Relaxed structures: SnCuPF

One point defect at a time was put into SnCuPF: P vacancy; Cu vacancy; Sn-on-Cu antisite. The perfect cell has 32 atoms. Its lattice was held, and the atoms relaxed.

A neutral P vacancy in SnCuPF (P4/mmm), 32-atom cell, relaxed in PBE (VASP):
31
Lattice="0 0 9.0549 7.9476 0 4.5274 0 7.9476 4.5274" pbc="T T T"
Cu 2.522 2.195 3.259
Sn 4.05 0.054 4.445
P 1.958 5.825 4.451
Sn 0.03 3.938 4.659
P 1.596 1.819 5.217
F 4.497 0.159 6.563
Cu 6.291 1.925 6.711
F 3.86 3.788 6.666
Cu 2.156 6.284 6.722
F 7.88 0.152 6.796
Cu 1.931 1.733 7.486
Sn 3.753 0.292 8.797
Sn 0.618 3.511 8.922
Sn 3.987 3.962 8.93
P 5.892 2.027 8.976
P 1.769 6.001 8.98
P 5.932 5.955 8.976
F 3.165 0.51 10.992
F 0.853 3.172 11.098
Cu 6.056 2.115 11.242
F 3.752 3.453 11.211
Cu 2.064 6.081 11.24
F 7.648 4.434 11.31
Cu 5.887 5.834 11.303
P 6.093 2.234 13.502
P 5.583 6.345 13.519
Sn 0.021 7.885 13.478
Sn 4.116 4.084 13.585
Sn 7.849 7.884 13.566
Cu 5.794 6.018 15.75
F 7.581 7.512 15.781

A neutral Cu vacancy in SnCuPF (P4/mmm), 32-atom cell, relaxed in PBE (VASP):
{"group": "I4/mmm", "cell": {"a": 11.24, "c": 9.055}, "sites": [["Cu", "2a", 0, 0, 0], ["Cu", "4c", 0, 0.5, 0], ["Cu", "8h", 0.2493, 0.2493, 0], ["F", "8i", 0, 0.2667, 0], ["F", "8j", 0, 0.249, 0.5], ["P", "4d", 0, 0.5, 0.25], ["P", "4e", 0, 0, 0.2435], ["P", "8f", 0.25, 0.25, 0.25], ["Sn", "16n", 0, 0.2467, 0.2514]]}

A neutral Sn-on-Cu antisite in SnCuPF (P4/mmm), 32-atom cell, relaxed in PBE (VASP):
32
Lattice="0 0 9.0549 7.9476 0 4.5274 0 7.9476 4.5274" pbc="T T T"
Sn 2.073 1.411 2.261
F 0.597 3.286 2.261
Sn 7.736 0.021 4.452
Sn 0.051 4.015 4.547
Sn 3.773 3.983 4.566
P 1.786 2.058 4.832
F 4.221 0.122 6.789
F 7.852 0.475 6.789
Cu 2.353 1.269 6.789
Cu 6.049 2.436 6.789
F 0.095 4.325 6.789
F 3.718 4.296 6.789
Cu 5.898 5.639 6.789
Cu 2.119 6.508 6.789
P 1.786 2.058 8.745
Sn 0.051 4.015 9.031
Sn 3.773 3.983 9.011
Sn 4.121 7.916 9.006
Sn 7.736 0.021 9.125
P 5.883 2.118 9.053
P 5.862 5.909 9.09
P 1.905 6.061 9.073
Cu 5.889 2.42 11.316
F 3.461 3.306 11.316
Cu 5.966 5.507 11.316
Cu 2.001 6.362 11.316
P 5.862 5.909 13.542
P 5.883 2.118 13.579
P 1.905 6.061 13.56
Sn 4.121 7.916 13.627
F 4.781 7.792 15.844
F 7.661 7.776 15.844
